Relaxed structures: Fm-3m NaBr(100) on Cmce Ba2PdF6(100)

2 cells of NaBr(100) on 1 of Ba2PdF6(100), with [010] along [001]; the film is strained by +4.3% and +4.2% in the plane and −1.5% along its normal. The learned potential PET-MAD placed the film on the substrate, for up to three pairs of terminations. DFT then relaxed up to 6 Å on each side of the interface, with the rest of the substrate held and the rest of the film rigid, and the same atoms of each slab alone.

The interface (12 Ba, 14 Br, 36 F, 14 Na and 6 Pd atoms), relaxed in r2SCAN+rVV10:
82
Lattice="6.1398 0 0 0 6.141 0 0 0 57.6" pbc="T T F"
F 1.495 1.486 6.579
F 4.655 4.646 6.583
Ba 0.005 3.067 7.802
Ba 3.072 6.137 7.801
F 5.14 1 9.148
F 1.003 5.144 9.142
F 2.086 2.078 9.205
F 4.071 4.059 9.211
Pd 0.001 0 10.556
Pd 3.074 3.067 10.586
F 5.154 0.982 11.971
F 2.084 2.089 11.971
F 4.056 4.052 11.971
F 0.986 5.159 11.971
Ba 3.07 0 13.301
Ba 0 3.071 13.301
F 1.535 1.502 14.83
F 4.605 1.568 14.83
F 1.535 4.573 14.83
F 4.605 4.639 14.83
Ba 0 0 16.359
Ba 3.07 3.071 16.359
F 4.056 0.982 17.689
F 0.986 2.089 17.689
F 5.154 4.052 17.689
F 2.084 5.159 17.689
Pd 3.07 0 19.093
Pd 0 3.071 19.093
F 4.056 0.982 20.496
F 0.986 2.089 20.496
F 5.154 4.052 20.496
F 2.084 5.159 20.496
Ba 0 0 21.826
Ba 3.07 3.071 21.826
F 1.535 1.502 23.355
F 4.605 1.568 23.355
F 1.535 4.573 23.355
F 4.605 4.639 23.355
Ba 3.07 0 24.884
Ba 0 3.071 24.884
F 2.306 2.309 25.957
F 5.17 0.998 26.249
F 0.984 5.19 26.244
F 4.241 4.24 26.371
Pd 3.118 3.129 27.561
Pd 0.049 0.063 27.654
F 1.98 2.003 28.702
F 5.236 1.118 29.043
F 1.107 5.25 29.041
F 3.929 3.95 29.163
Ba 3.17 0.14 30.325
Ba 0.118 3.191 30.325
F 5.21 5.232 31.401
F 2.083 2.105 31.479
Br 5.226 2.203 33.45
Br 2.177 5.253 33.45
Na 2.209 2.232 33.608
Na 5.291 5.315 33.552
Na 5.259 2.227 36.413
Na 2.193 5.292 36.413
Br 5.259 5.294 36.433
Br 2.185 2.219 36.455
Na 2.189 2.225 39.341
Br 5.259 2.225 39.341
Br 2.189 5.296 39.341
Na 5.259 5.296 39.341
Br 2.189 2.225 42.24
Na 5.259 2.225 42.24
Na 2.189 5.296 42.24
Br 5.259 5.296 42.24
Na 2.189 2.225 45.14
Br 5.259 2.225 45.14
Br 2.189 5.296 45.14
Na 5.259 5.296 45.14
Br 2.188 2.223 48.031
Br 5.258 5.294 48.031
Na 5.273 2.232 48.068
Na 2.203 5.303 48.068
Na 2.194 2.226 50.888
Na 5.264 5.296 50.888
Br 5.262 2.222 51.004
Br 2.192 5.293 51.004

The strained slab of Fm-3m NaBr(100) alone (14 Br and 14 Na atoms), relaxed in r2SCAN+rVV10:
28
Lattice="6.1398 0 0 0 6.141 0 0 0 30.72" pbc="T T F"
Br 5.26 2.233 6.596
Br 2.19 5.304 6.596
Na 2.191 2.234 6.711
Na 5.261 5.305 6.711
Na 5.258 2.234 9.535
Na 2.189 5.304 9.535
Br 2.188 2.234 9.571
Br 5.257 5.304 9.571
Na 2.186 2.235 12.461
Br 5.256 2.235 12.461
Br 2.186 5.305 12.461
Na 5.256 5.305 12.461
Br 2.186 2.235 15.361
Na 5.256 2.235 15.361
Na 2.186 5.305 15.361
Br 5.256 5.305 15.361
Na 2.186 2.235 18.261
Br 5.256 2.235 18.261
Br 2.186 5.305 18.261
Na 5.256 5.305 18.261
Br 2.185 2.232 21.151
Na 5.27 2.241 21.188
Na 2.2 5.311 21.188
Br 5.255 5.303 21.151
Na 2.191 2.235 24.008
Na 5.261 5.305 24.008
Br 5.259 2.231 24.124
Br 2.189 5.302 24.124
